Relaxed structures from a DFT study of the etch step (*O)2SiF2 + HBr(g) → (*O)SiBrF2 + *OH (HBr breaking the Si-O back bond; once the site has reacted with 1 HF) on amorphous SiO2 with 4.1 OH per nm²

They can include metastable forms, forms that only their symmetry keeps from distorting, and reference structures, such as a clean host or a free molecule. Many lattices were held, and may come from another functional. Learned potentials proposed many of the starting structures, and made any amorphous part.

A slab (1 Br, 2 F, 13 H, 59 O and 29 Si atoms), relaxed in r2SCAN+rVV10 with the first 34 atoms held:
104
Lattice="12.0481 0 0 -0.1842 12.0409 0 0 0 25" pbc="T T F"
H 6.495 8.504 6
H 1.397 2.37 6.221
H 5.891 4.253 6.189
H 11.44 11.547 6.235
O 0.269 11.591 6.618
O 0.771 2.226 6.933
O 8.161 3.645 7.092
H 10.633 4.226 7.212
Si 6.606 3.958 7.436
Si 6.571 8.685 7.449
Si 0.771 0.764 7.654
O 7.192 10.182 7.744
H 2.94 4.14 7.884
Si 9.444 3.98 8.027
O 5.941 2.668 8.148
O 7.549 7.546 8.092
O 5.076 8.57 8.086
O 2.237 0.405 8.21
O 6.488 5.182 8.481
O 9.145 0.083 8.704
O 11.695 0.874 8.784
O 9.067 5.368 8.81
O 3.884 10.753 8.875
O 9.703 2.679 8.951
Si 7.654 6.183 8.968
Si 7.948 10.878 9.001
Si 3.326 0.06 9.347
Si 10.2 1.178 9.301
Si 4.285 9.267 9.312
O 8.806 9.659 9.647
O 2.968 8.441 9.835
O 6.863 11.426 10.101
O 5.329 9.28 10.562
O 2.308 11.819 10.685
Si 2.942 4.267 9.349
O 2.957 5.865 9.492
Si 5.34 2.52 9.642
O 4.48 1.149 9.658
O 4.315 3.708 10
O 1.714 3.567 10.179
O 7.361 6.471 10.527
Si 2.861 7.021 10.587
O 6.59 2.656 10.654
O 10.256 1.036 10.907
Si 9.277 9.536 11.195
O 1.448 6.802 11.351
O 10.823 9.912 11.392
O 4.168 7.028 11.562
Si 1.285 3.241 11.723
Si 7.153 11.553 11.708
O 11.722 3.055 11.79
O 9.011 8.062 11.772
O 9.042 3.146 11.897
Si 4.992 8.397 11.914
Si 10.37 2.198 12.039
Si 7.513 2.566 11.98
Si 7.703 7.123 11.955
O 8.386 10.571 12.07
Si 2.067 0.266 12.16
O 7.742 0.982 12.179
O 2.04 1.892 12.245
O 0.373 11.78 12.338
O 6.438 7.993 12.501
O 1.689 4.525 12.655
Si 11.637 10.42 12.69
Si 1.213 6.077 12.786
O 5.977 11.151 12.754
O 4.026 9.225 12.902
O 8.055 6.034 13.074
O 0.581 9.215 13.093
O 6.721 3.249 13.207
O 11.733 6.135 13.346
O 2.816 11.588 13.274
O 10.401 1.499 13.494
O 2.033 7.042 13.828
H 7.261 3.685 13.907
O 10.633 10.869 13.895
Si 3.445 10.275 13.993
H 5.217 2.888 14.164
Si 1.285 8.418 14.327
H 8.004 9.817 14.33
Si 6.145 11.023 14.379
Si 10.728 0.32 14.554
Si 8.279 6.114 14.682
O 7.151 9.797 14.787
Si 11.329 6.519 14.898
O 2.37 9.464 14.916
O 6.921 0.346 15.024
O 9.745 6.748 14.978
O 4.671 10.727 14.951
Br 4.157 2.659 15.128
O 8.182 4.537 15.076
O 0.099 0.574 15.288
O 0.096 7.891 15.305
H 7.07 7.909 15.336
O 7.154 6.951 15.464
O 9.516 0.277 15.626
H 0.316 1.457 15.598
O 11.716 5.314 15.914
H 8.153 4.213 15.98
Si 8.048 0.653 16.125
H 0.548 5.323 16.299
F 7.982 2.191 16.477
F 7.567 11.921 17.458

A slab (1 Br, 2 F, 13 H, 59 O and 29 Si atoms), relaxed in r2SCAN+rVV10 with the first 34 atoms held:
104
Lattice="12.0481 0 0 -0.1842 12.0409 0 0 0 25" pbc="T T F"
H 6.495 8.504 6
H 1.397 2.37 6.221
H 5.891 4.253 6.189
H 11.44 11.547 6.235
O 0.269 11.591 6.618
O 0.771 2.226 6.933
O 8.161 3.645 7.092
H 10.633 4.226 7.212
Si 6.606 3.958 7.436
Si 6.571 8.685 7.449
Si 0.771 0.764 7.654
O 7.192 10.182 7.744
H 2.94 4.14 7.884
Si 9.444 3.98 8.027
O 5.941 2.668 8.148
O 7.549 7.546 8.092
O 5.076 8.57 8.086
O 2.237 0.405 8.21
O 6.488 5.182 8.481
O 9.145 0.083 8.704
O 11.695 0.874 8.784
O 9.067 5.368 8.81
O 3.884 10.753 8.875
O 9.703 2.679 8.951
Si 7.654 6.183 8.968
Si 7.948 10.878 9.001
Si 3.326 0.06 9.347
Si 10.2 1.178 9.301
Si 4.285 9.267 9.312
O 8.806 9.659 9.647
O 2.968 8.441 9.835
O 6.863 11.426 10.101
O 5.329 9.28 10.562
O 2.308 11.819 10.685
Si 2.948 4.269 9.35
O 2.969 5.867 9.495
O 4.481 1.15 9.66
Si 5.348 2.52 9.65
O 4.318 3.707 10
O 1.717 3.579 10.186
O 7.34 6.472 10.524
Si 2.869 7.022 10.591
O 6.582 2.668 10.688
O 10.27 1.042 10.906
Si 9.267 9.521 11.196
O 1.454 6.795 11.352
O 10.817 9.897 11.383
O 4.171 7.037 11.572
Si 1.285 3.247 11.727
Si 7.146 11.529 11.712
O 11.724 3.063 11.799
O 9.014 8.036 11.752
O 9.046 3.145 11.913
Si 7.685 7.132 11.949
Si 4.989 8.413 11.92
Si 10.375 2.197 12.044
Si 7.528 2.538 12
O 7.784 0.957 12.147
O 8.374 10.545 12.068
Si 2.058 0.274 12.152
O 2.043 1.898 12.247
O 0.365 11.78 12.315
O 6.439 8.024 12.504
O 1.695 4.524 12.669
Si 11.649 10.406 12.662
O 5.949 11.185 12.75
Si 1.221 6.077 12.789
O 4.004 9.238 12.893
O 7.999 6.035 13.075
O 0.606 9.207 13.057
O 6.756 3.074 13.315
O 2.794 11.608 13.282
O 11.743 6.131 13.356
O 10.42 1.481 13.493
O 2.043 7.04 13.832
H 7.239 3.647 13.945
O 10.679 10.854 13.897
Si 3.442 10.291 13.987
Si 1.292 8.42 14.309
H 6.564 1.46 14.404
Si 6.092 11.244 14.402
Si 10.782 0.314 14.536
Si 8.244 6.214 14.674
O 6.686 0.661 14.945
Si 11.29 6.556 14.882
O 9.717 6.852 14.922
O 2.353 9.484 14.91
O 7.16 10.132 14.937
H 8.083 10.416 14.933
O 4.639 10.772 14.945
O 8.113 4.664 15.16
O 0.114 0.761 15.262
O 0.093 7.909 15.284
H 7.123 8.091 15.264
O 7.147 7.132 15.407
O 9.568 0.186 15.623
H 0.498 0.188 15.931
O 11.538 5.357 15.943
H 8.441 4.356 16.009
H 0.38 5.042 16.116
Si 9.279 0.414 17.178
F 7.85 11.61 17.61
Br 8.97 2.495 17.751
F 10.334 11.937 18.007

A slab (1 Br, 2 F, 13 H, 59 O and 29 Si atoms), relaxed in r2SCAN+rVV10 with the first 34 atoms held:
104
Lattice="12.0481 0 0 -0.1842 12.0409 0 0 0 25" pbc="T T F"
H 6.495 8.504 6
H 1.397 2.37 6.221
H 5.891 4.253 6.189
H 11.44 11.547 6.235
O 0.269 11.591 6.618
O 0.771 2.226 6.933
O 8.161 3.645 7.092
H 10.633 4.226 7.212
Si 6.606 3.958 7.436
Si 6.571 8.685 7.449
Si 0.771 0.764 7.654
O 7.192 10.182 7.744
H 2.94 4.14 7.884
Si 9.444 3.98 8.027
O 5.941 2.668 8.148
O 7.549 7.546 8.092
O 5.076 8.57 8.086
O 2.237 0.405 8.21
O 6.488 5.182 8.481
O 9.145 0.083 8.704
O 11.695 0.874 8.784
O 9.067 5.368 8.81
O 3.884 10.753 8.875
O 9.703 2.679 8.951
Si 7.654 6.183 8.968
Si 7.948 10.878 9.001
Si 3.326 0.06 9.347
Si 10.2 1.178 9.301
Si 4.285 9.267 9.312
O 8.806 9.659 9.647
O 2.968 8.441 9.835
O 6.863 11.426 10.101
O 5.329 9.28 10.562
O 2.308 11.819 10.685
Si 2.955 4.261 9.35
O 2.951 5.859 9.502
Si 5.352 2.515 9.648
O 4.478 1.15 9.659
O 4.33 3.71 10
O 1.73 3.543 10.168
O 7.348 6.474 10.523
Si 2.857 7.021 10.59
O 6.606 2.629 10.653
O 10.269 1.036 10.907
Si 9.267 9.525 11.196
O 1.443 6.814 11.356
O 10.812 9.909 11.392
O 4.166 7.03 11.564
Si 1.294 3.241 11.714
Si 7.153 11.56 11.708
O 11.73 3.065 11.778
O 9.007 8.049 11.768
O 9.051 3.143 11.902
Si 4.989 8.397 11.912
Si 10.38 2.206 12.031
Si 7.515 2.565 11.997
Si 7.691 7.117 11.953
O 8.366 10.55 12.077
Si 2.063 0.266 12.157
O 7.778 0.976 12.184
O 2.037 1.89 12.256
O 0.373 11.771 12.346
O 6.437 8.005 12.501
O 1.709 4.531 12.628
Si 11.635 10.408 12.685
O 5.963 11.18 12.75
Si 1.222 6.074 12.788
O 4.019 9.232 12.896
O 8.023 6.025 13.07
O 0.575 9.204 13.094
O 6.704 3.234 13.2
O 2.805 11.597 13.285
O 11.752 6.111 13.37
O 10.455 1.504 13.489
O 2.048 7.042 13.824
H 7.207 3.65 13.925
O 10.632 10.86 13.895
Si 3.435 10.272 13.988
H 7.938 9.79 14.215
Si 1.282 8.402 14.327
Si 6.124 11.045 14.374
Si 10.69 0.313 14.539
Si 8.281 6.151 14.672
O 7.147 9.831 14.77
Si 11.281 6.533 14.896
O 9.713 6.89 14.898
O 2.35 9.473 14.914
O 4.652 10.732 14.949
O 6.863 0.37 15.049
O 8.262 4.585 15.105
O 0.026 0.688 15.335
O 0.098 7.879 15.307
H 7.059 7.922 15.346
H 1.092 2.178 15.54
O 7.134 6.962 15.455
O 9.469 0.249 15.589
Br 2.061 3.2 15.873
H 0.315 0.082 16.025
H 8.368 4.299 16.015
H 0.257 4.831 15.995
O 11.478 5.334 15.954
Si 8.019 0.655 16.124
F 7.99 2.189 16.484
F 7.561 11.914 17.457

A slab (1 Br, 2 F, 13 H, 59 O and 29 Si atoms), relaxed in r2SCAN+rVV10 with the first 34 atoms held:
104
Lattice="12.0481 0 0 -0.1842 12.0409 0 0 0 25" pbc="T T F"
H 6.495 8.504 6
H 1.397 2.37 6.221
H 5.891 4.253 6.189
H 11.44 11.547 6.235
O 0.269 11.591 6.618
O 0.771 2.226 6.933
O 8.161 3.645 7.092
H 10.633 4.226 7.212
Si 6.606 3.958 7.436
Si 6.571 8.685 7.449
Si 0.771 0.764 7.654
O 7.192 10.182 7.744
H 2.94 4.14 7.884
Si 9.444 3.98 8.027
O 5.941 2.668 8.148
O 7.549 7.546 8.092
O 5.076 8.57 8.086
O 2.237 0.405 8.21
O 6.488 5.182 8.481
O 9.145 0.083 8.704
O 11.695 0.874 8.784
O 9.067 5.368 8.81
O 3.884 10.753 8.875
O 9.703 2.679 8.951
Si 7.654 6.183 8.968
Si 7.948 10.878 9.001
Si 3.326 0.06 9.347
Si 10.2 1.178 9.301
Si 4.285 9.267 9.312
O 8.806 9.659 9.647
O 2.968 8.441 9.835
O 6.863 11.426 10.101
O 5.329 9.28 10.562
O 2.308 11.819 10.685
Si 2.943 4.268 9.349
O 2.956 5.866 9.494
Si 5.34 2.52 9.642
O 4.48 1.15 9.657
O 4.316 3.709 10
O 1.715 3.568 10.178
O 7.359 6.471 10.526
Si 2.861 7.022 10.59
O 6.588 2.656 10.656
O 10.258 1.036 10.906
Si 9.277 9.535 11.196
O 1.448 6.803 11.354
O 10.822 9.912 11.395
O 4.168 7.03 11.564
Si 1.286 3.243 11.722
Si 7.152 11.554 11.708
O 11.723 3.059 11.787
O 9.011 8.06 11.771
O 9.044 3.148 11.89
Si 4.992 8.398 11.915
Si 10.372 2.201 12.036
Si 7.517 2.566 11.977
Si 7.701 7.124 11.954
O 8.383 10.569 12.071
Si 2.066 0.268 12.16
O 7.746 0.983 12.177
O 2.039 1.893 12.243
O 0.372 11.782 12.336
O 6.438 7.995 12.501
O 1.689 4.526 12.655
Si 11.637 10.423 12.691
Si 1.214 6.078 12.789
O 5.976 11.156 12.754
O 4.027 9.229 12.903
O 8.05 6.032 13.071
O 0.582 9.218 13.094
O 6.731 3.253 13.207
O 2.815 11.59 13.275
O 11.734 6.136 13.351
O 10.403 1.504 13.491
O 2.033 7.044 13.831
H 7.273 3.689 13.905
O 10.634 10.875 13.896
Si 3.446 10.278 13.994
H 5.228 2.9 14.139
Si 1.286 8.422 14.327
H 7.999 9.817 14.325
Si 6.145 11.028 14.379
Si 10.732 0.326 14.553
Si 8.278 6.121 14.677
O 7.149 9.8 14.787
Si 11.323 6.531 14.897
O 2.371 9.466 14.916
O 6.924 0.351 15.02
O 9.739 6.769 14.962
O 4.671 10.731 14.951
Br 4.16 2.666 15.093
O 8.193 4.544 15.079
O 0.103 0.582 15.285
O 0.096 7.898 15.307
H 7.065 7.909 15.339
O 7.15 6.951 15.462
O 9.519 0.288 15.624
H 0.324 1.466 15.587
O 11.702 5.328 15.92
H 8.13 4.231 15.985
Si 8.051 0.659 16.122
H 0.487 5.393 16.393
F 7.979 2.196 16.478
F 7.57 11.922 17.451

A slab (1 Br, 2 F, 13 H, 59 O and 29 Si atoms), relaxed in r2SCAN+rVV10 with the first 34 atoms held:
104
Lattice="12.0481 0 0 -0.1842 12.0409 0 0 0 25" pbc="T T F"
H 6.495 8.504 6
H 1.397 2.37 6.221
H 5.891 4.253 6.189
H 11.44 11.547 6.235
O 0.269 11.591 6.618
O 0.771 2.226 6.933
O 8.161 3.645 7.092
H 10.633 4.226 7.212
Si 6.606 3.958 7.436
Si 6.571 8.685 7.449
Si 0.771 0.764 7.654
O 7.192 10.182 7.744
H 2.94 4.14 7.884
Si 9.444 3.98 8.027
O 5.941 2.668 8.148
O 7.549 7.546 8.092
O 5.076 8.57 8.086
O 2.237 0.405 8.21
O 6.488 5.182 8.481
O 9.145 0.083 8.704
O 11.695 0.874 8.784
O 9.067 5.368 8.81
O 3.884 10.753 8.875
O 9.703 2.679 8.951
Si 7.654 6.183 8.968
Si 7.948 10.878 9.001
Si 3.326 0.06 9.347
Si 10.2 1.178 9.301
Si 4.285 9.267 9.312
O 8.806 9.659 9.647
O 2.968 8.441 9.835
O 6.863 11.426 10.101
O 5.329 9.28 10.562
O 2.308 11.819 10.685
Si 2.958 4.264 9.349
O 2.967 5.863 9.489
Si 5.35 2.515 9.644
O 4.475 1.15 9.66
O 4.33 3.709 10.002
O 1.734 3.554 10.178
O 7.368 6.472 10.529
O 6.611 2.626 10.637
Si 2.862 7.018 10.584
O 10.263 1.036 10.906
Si 9.268 9.54 11.199
O 1.444 6.796 11.335
O 10.805 9.952 11.405
O 4.168 7.027 11.561
Si 1.291 3.249 11.72
Si 7.146 11.563 11.709
O 11.729 3.059 11.772
O 9.016 8.063 11.775
O 9.042 3.151 11.888
Si 4.994 8.393 11.912
Si 10.37 2.212 12.024
Si 7.508 2.569 11.987
Si 7.709 7.119 11.96
O 8.359 10.556 12.08
Si 2.072 0.272 12.154
O 7.766 0.981 12.185
O 2.044 1.899 12.269
O 0.375 11.808 12.379
O 6.44 7.99 12.501
O 1.692 4.531 12.65
Si 11.621 10.445 12.706
O 5.957 11.175 12.748
Si 1.207 6.084 12.778
O 4.02 9.232 12.889
O 8.069 6.036 13.082
O 0.562 9.239 13.098
O 6.681 3.249 13.172
O 11.725 6.15 13.322
O 2.807 11.602 13.289
O 10.427 1.52 13.482
O 2.027 7.062 13.803
H 7.178 3.657 13.908
O 10.627 10.911 13.916
Si 3.432 10.264 13.988
H 7.943 9.793 14.222
Si 1.262 8.416 14.323
Si 6.12 11.032 14.373
Si 10.666 0.357 14.57
Si 8.284 6.094 14.692
O 7.142 9.817 14.764
Si 11.337 6.49 14.892
O 2.346 9.47 14.908
O 4.648 10.721 14.949
O 6.85 0.358 15.045
O 9.75 6.717 15.009
H 0.734 1.002 15.069
O 8.193 4.519 15.093
O 0.069 7.888 15.285
H 7.077 7.888 15.358
O 11.963 0.734 15.497
O 7.155 6.929 15.472
O 9.443 0.316 15.612
O 11.911 5.31 15.819
H 8.099 4.213 16
Si 7.978 0.67 16.142
H 11.39 4.718 16.374
F 7.862 2.199 16.504
H 11.499 1.888 16.871
F 7.532 11.909 17.463
Br 10.978 2.8 17.869

A slab (1 Br, 2 F, 13 H, 59 O and 29 Si atoms), relaxed in r2SCAN+rVV10 with the first 34 atoms held:
104
Lattice="12.0481 0 0 -0.1842 12.0409 0 0 0 25" pbc="T T F"
H 6.495 8.504 6
H 1.397 2.37 6.221
H 5.891 4.253 6.189
H 11.44 11.547 6.235
O 0.269 11.591 6.618
O 0.771 2.226 6.933
O 8.161 3.645 7.092
H 10.633 4.226 7.212
Si 6.606 3.958 7.436
Si 6.571 8.685 7.449
Si 0.771 0.764 7.654
O 7.192 10.182 7.744
H 2.94 4.14 7.884
Si 9.444 3.98 8.027
O 5.941 2.668 8.148
O 7.549 7.546 8.092
O 5.076 8.57 8.086
O 2.237 0.405 8.21
O 6.488 5.182 8.481
O 9.145 0.083 8.704
O 11.695 0.874 8.784
O 9.067 5.368 8.81
O 3.884 10.753 8.875
O 9.703 2.679 8.951
Si 7.654 6.183 8.968
Si 7.948 10.878 9.001
Si 3.326 0.06 9.347
Si 10.2 1.178 9.301
Si 4.285 9.267 9.312
O 8.806 9.659 9.647
O 2.968 8.441 9.835
O 6.863 11.426 10.101
O 5.329 9.28 10.562
O 2.308 11.819 10.685
Si 2.958 4.272 9.351
O 2.975 5.87 9.491
Si 5.344 2.516 9.636
O 4.481 1.149 9.66
O 4.331 3.71 10.006
O 1.733 3.574 10.183
O 7.352 6.449 10.536
O 6.629 2.644 10.603
Si 2.858 7.021 10.589
O 10.258 1.022 10.905
Si 9.266 9.53 11.204
O 1.445 6.795 11.346
O 10.816 9.883 11.415
O 4.162 7.034 11.569
Si 1.301 3.253 11.727
Si 7.15 11.563 11.709
O 9.072 3.147 11.829
O 11.738 3.057 11.768
O 8.972 8.056 11.784
Si 7.545 2.579 11.931
Si 4.973 8.411 11.917
Si 10.392 2.199 12.02
Si 7.666 7.118 11.965
O 8.397 10.598 12.062
Si 2.061 0.272 12.159
O 7.698 1.004 12.213
O 2.046 1.898 12.246
O 0.365 11.784 12.326
O 6.414 8.001 12.509
O 1.685 4.537 12.662
Si 11.635 10.424 12.7
O 5.978 11.136 12.745
Si 1.218 6.093 12.799
O 4.007 9.249 12.892
O 6.813 3.366 13.147
O 7.945 6.006 13.113
O 0.592 9.236 13.113
H 7.079 4.303 13.199
O 2.808 11.607 13.282
O 11.742 6.174 13.354
O 10.404 1.523 13.483
O 2.056 7.067 13.812
O 10.629 10.894 13.897
Si 3.441 10.294 13.997
H 5.353 2.993 14.242
Si 1.308 8.429 14.339
Si 6.146 11.033 14.374
H 8.049 9.862 14.478
Si 10.726 0.346 14.551
Si 8.315 6.281 14.706
O 9.701 7.124 14.734
O 7.144 9.816 14.815
Si 11.244 6.644 14.858
O 2.383 9.481 14.93
O 4.674 10.74 14.944
O 6.909 0.375 14.979
Br 4.255 2.787 15.154
O 0.09 0.597 15.294
O 0.129 7.907 15.322
H 6.954 7.974 15.287
O 8.651 4.854 15.389
O 7.118 7.033 15.46
O 9.495 0.323 15.605
H 8.002 4.179 15.614
H 0.3 1.459 15.659
O 11.402 5.441 15.921
Si 8.032 0.78 16.05
H 10.588 4.933 16.053
F 7.976 2.351 16.213
F 7.721 0.168 17.457

A slab (1 Br, 2 F, 13 H, 59 O and 29 Si atoms), relaxed in r2SCAN+rVV10 with the first 34 atoms held:
104
Lattice="12.0481 0 0 -0.1842 12.0409 0 0 0 25" pbc="T T F"
H 6.495 8.504 6
H 1.397 2.37 6.221
H 5.891 4.253 6.189
H 11.44 11.547 6.235
O 0.269 11.591 6.618
O 0.771 2.226 6.933
O 8.161 3.645 7.092
H 10.633 4.226 7.212
Si 6.606 3.958 7.436
Si 6.571 8.685 7.449
Si 0.771 0.764 7.654
O 7.192 10.182 7.744
H 2.94 4.14 7.884
Si 9.444 3.98 8.027
O 5.941 2.668 8.148
O 7.549 7.546 8.092
O 5.076 8.57 8.086
O 2.237 0.405 8.21
O 6.488 5.182 8.481
O 9.145 0.083 8.704
O 11.695 0.874 8.784
O 9.067 5.368 8.81
O 3.884 10.753 8.875
O 9.703 2.679 8.951
Si 7.654 6.183 8.968
Si 7.948 10.878 9.001
Si 3.326 0.06 9.347
Si 10.2 1.178 9.301
Si 4.285 9.267 9.312
O 8.806 9.659 9.647
O 2.968 8.441 9.835
O 6.863 11.426 10.101
O 5.329 9.28 10.562
O 2.308 11.819 10.685
Si 2.945 4.269 9.351
O 2.967 5.867 9.497
Si 5.347 2.52 9.65
O 4.482 1.15 9.66
O 4.315 3.706 10
O 1.714 3.578 10.185
O 7.344 6.471 10.525
Si 2.869 7.023 10.592
O 6.58 2.672 10.688
O 10.268 1.043 10.905
Si 9.272 9.522 11.195
O 1.455 6.799 11.354
O 10.821 9.899 11.384
O 4.173 7.037 11.571
Si 1.284 3.248 11.728
Si 7.15 11.527 11.71
O 11.722 3.062 11.799
O 9.018 8.037 11.751
O 9.044 3.147 11.91
Si 7.691 7.131 11.95
Si 4.992 8.412 11.921
Si 10.373 2.198 12.042
Si 7.526 2.538 11.999
O 7.78 0.957 12.144
O 8.38 10.547 12.066
Si 2.058 0.275 12.152
O 2.044 1.9 12.248
O 0.364 11.786 12.321
O 6.442 8.021 12.504
O 1.693 4.527 12.667
Si 11.647 10.411 12.667
Si 1.218 6.08 12.79
O 5.957 11.175 12.751
O 4.011 9.237 12.898
O 8.009 6.036 13.078
O 0.609 9.216 13.061
O 6.754 3.063 13.318
O 2.798 11.606 13.278
O 11.74 6.14 13.353
O 10.411 1.479 13.489
O 2.04 7.043 13.834
H 7.226 3.65 13.946
O 10.67 10.855 13.897
Si 3.445 10.292 13.988
Si 1.292 8.426 14.311
H 6.578 1.457 14.39
Si 6.101 11.236 14.4
Si 10.772 0.314 14.536
Si 8.244 6.208 14.679
O 6.71 0.658 14.93
Si 11.302 6.554 14.886
O 9.725 6.82 14.939
O 2.361 9.483 14.912
O 4.646 10.776 14.943
O 7.17 10.134 14.953
H 8.086 10.437 15
O 8.087 4.658 15.155
O 0.106 0.764 15.251
O 0.09 7.918 15.284
H 7.139 8.095 15.271
O 7.155 7.135 15.412
O 9.554 0.181 15.621
O 11.605 5.363 15.943
H 0.389 0.31 16.049
H 8.242 4.364 16.056
H 0.464 5.177 16.194
F 8.4 2.289 16.711
Si 8.956 0.833 16.953
F 7.624 11.971 17.518
Br 10.504 0.995 18.489

A slab (1 Br, 2 F, 13 H, 59 O and 29 Si atoms), relaxed in r2SCAN+rVV10 with the first 34 atoms held:
104
Lattice="12.0481 0 0 -0.1842 12.0409 0 0 0 25" pbc="T T F"
H 6.495 8.504 6
H 1.397 2.37 6.221
H 5.891 4.253 6.189
H 11.44 11.547 6.235
O 0.269 11.591 6.618
O 0.771 2.226 6.933
O 8.161 3.645 7.092
H 10.633 4.226 7.212
Si 6.606 3.958 7.436
Si 6.571 8.685 7.449
Si 0.771 0.764 7.654
O 7.192 10.182 7.744
H 2.94 4.14 7.884
Si 9.444 3.98 8.027
O 5.941 2.668 8.148
O 7.549 7.546 8.092
O 5.076 8.57 8.086
O 2.237 0.405 8.21
O 6.488 5.182 8.481
O 9.145 0.083 8.704
O 11.695 0.874 8.784
O 9.067 5.368 8.81
O 3.884 10.753 8.875
O 9.703 2.679 8.951
Si 7.654 6.183 8.968
Si 7.948 10.878 9.001
Si 3.326 0.06 9.347
Si 10.2 1.178 9.301
Si 4.285 9.267 9.312
O 8.806 9.659 9.647
O 2.968 8.441 9.835
O 6.863 11.426 10.101
O 5.329 9.28 10.562
O 2.308 11.819 10.685
Si 2.948 4.27 9.349
O 2.967 5.867 9.494
Si 5.346 2.52 9.649
O 4.481 1.151 9.659
O 4.319 3.709 9.999
O 1.72 3.57 10.179
O 7.344 6.469 10.526
Si 2.868 7.022 10.591
O 6.579 2.668 10.687
O 10.27 1.047 10.906
Si 9.27 9.523 11.196
O 1.454 6.794 11.351
O 10.815 9.906 11.395
O 4.173 7.036 11.569
Si 1.287 3.247 11.721
O 9.019 8.037 11.749
Si 7.148 11.529 11.71
O 11.723 3.074 11.786
O 9.039 3.156 11.897
Si 7.691 7.132 11.949
Si 4.991 8.411 11.92
Si 10.372 2.213 12.033
Si 7.526 2.538 11.997
O 7.785 0.957 12.143
O 8.372 10.543 12.068
Si 2.058 0.268 12.155
O 2.035 1.896 12.252
O 0.364 11.782 12.321
O 6.441 8.019 12.503
O 1.7 4.523 12.66
Si 11.636 10.418 12.682
O 5.953 11.18 12.748
Si 1.219 6.074 12.788
O 4.01 9.237 12.895
O 8.016 6.041 13.078
O 0.581 9.216 13.089
O 6.756 3.06 13.318
O 11.732 6.121 13.337
O 2.8 11.602 13.279
O 10.413 1.518 13.491
O 2.03 7.046 13.829
H 7.222 3.657 13.941
O 10.652 10.886 13.899
Si 3.442 10.286 13.992
Si 1.286 8.422 14.325
H 6.582 1.444 14.402
Si 6.101 11.224 14.396
Si 10.774 0.341 14.535
Si 8.248 6.21 14.679
O 6.711 0.641 14.936
Si 11.319 6.532 14.871
O 9.739 6.798 14.946
O 2.364 9.471 14.915
O 7.173 10.118 14.939
H 8.099 10.391 14.917
O 4.65 10.762 14.944
O 8.073 4.661 15.15
O 0.15 0.612 15.255
O 0.087 7.898 15.299
H 7.147 8.105 15.271
O 7.171 7.146 15.418
O 9.551 0.273 15.615
H 0.32 1.465 15.661
O 11.752 5.299 15.842
H 8.131 4.371 16.063
F 8.238 2.326 16.64
H 0.046 5.519 16.711
Si 8.923 0.932 16.925
F 7.686 12.011 17.568
Br 10.483 1.337 18.406

A slab (1 Br, 2 F, 13 H, 59 O and 29 Si atoms), relaxed in r2SCAN+rVV10 with the first 34 atoms held:
104
Lattice="12.0481 0 0 -0.1842 12.0409 0 0 0 25" pbc="T T F"
H 6.495 8.504 6
H 1.397 2.37 6.221
H 5.891 4.253 6.189
H 11.44 11.547 6.236
O 0.269 11.59 6.618
O 0.771 2.226 6.933
O 8.161 3.645 7.092
H 10.634 4.226 7.212
Si 6.606 3.958 7.436
Si 6.571 8.685 7.449
Si 0.771 0.764 7.654
O 7.192 10.182 7.744
H 2.94 4.14 7.884
Si 9.444 3.98 8.027
O 5.941 2.668 8.148
O 7.549 7.546 8.092
O 5.076 8.57 8.086
O 2.237 0.405 8.21
O 6.488 5.182 8.481
O 9.145 0.083 8.704
O 11.695 0.874 8.784
O 9.067 5.368 8.81
O 3.884 10.753 8.875
O 9.703 2.679 8.951
Si 7.654 6.183 8.968
Si 7.948 10.878 9
Si 3.326 0.06 9.346
Si 10.2 1.178 9.301
Si 4.285 9.267 9.312
O 8.806 9.659 9.647
O 2.968 8.441 9.835
O 6.863 11.426 10.101
O 5.329 9.28 10.562
O 2.308 11.819 10.685
Si 2.943 4.268 9.351
O 2.966 5.867 9.495
O 4.482 1.15 9.66
Si 5.346 2.521 9.65
O 4.313 3.705 10
O 1.712 3.578 10.186
O 7.344 6.471 10.525
Si 2.869 7.022 10.591
O 6.578 2.675 10.689
O 10.269 1.043 10.906
Si 9.269 9.522 11.196
O 1.455 6.798 11.353
O 10.818 9.899 11.388
O 4.173 7.036 11.57
Si 1.284 3.247 11.729
Si 7.148 11.528 11.709
O 11.722 3.062 11.804
O 9.016 8.037 11.752
O 9.043 3.148 11.908
Si 4.991 8.411 11.92
Si 10.371 2.198 12.043
Si 7.525 2.54 11.999
Si 7.689 7.131 11.951
O 7.779 0.958 12.143
O 8.377 10.548 12.067
Si 2.057 0.273 12.153
O 2.042 1.898 12.247
O 0.364 11.782 12.32
O 6.44 8.021 12.505
O 1.695 4.525 12.669
Si 11.644 10.41 12.671
O 5.953 11.178 12.747
Si 1.22 6.079 12.789
O 4.008 9.236 12.895
O 8.005 6.038 13.08
O 0.603 9.213 13.067
O 6.757 3.065 13.321
O 2.797 11.606 13.28
O 11.743 6.136 13.354
O 10.403 1.48 13.491
O 2.043 7.042 13.833
H 7.23 3.653 13.947
O 10.67 10.858 13.903
Si 3.445 10.29 13.986
Si 1.292 8.422 14.314
H 6.582 1.459 14.397
Si 6.101 11.237 14.395
Si 10.778 0.319 14.539
Si 8.243 6.213 14.681
O 6.707 0.655 14.933
Si 11.3 6.549 14.887
O 9.724 6.827 14.937
O 2.36 9.482 14.912
O 7.174 10.134 14.941
O 4.647 10.771 14.942
H 8.086 10.445 15.006
O 0.124 0.78 15.228
O 8.081 4.665 15.16
O 0.095 7.908 15.289
H 7.144 8.106 15.256
O 7.157 7.148 15.41
O 9.585 0.191 15.651
O 11.579 5.35 15.941
H 0.456 0.295 15.988
H 8.313 4.347 16.035
H 0.433 5.097 16.147
F 8.481 2.328 16.717
Si 9.092 0.9 17.001
F 10.353 1.163 17.916
Br 7.507 11.724 18.11
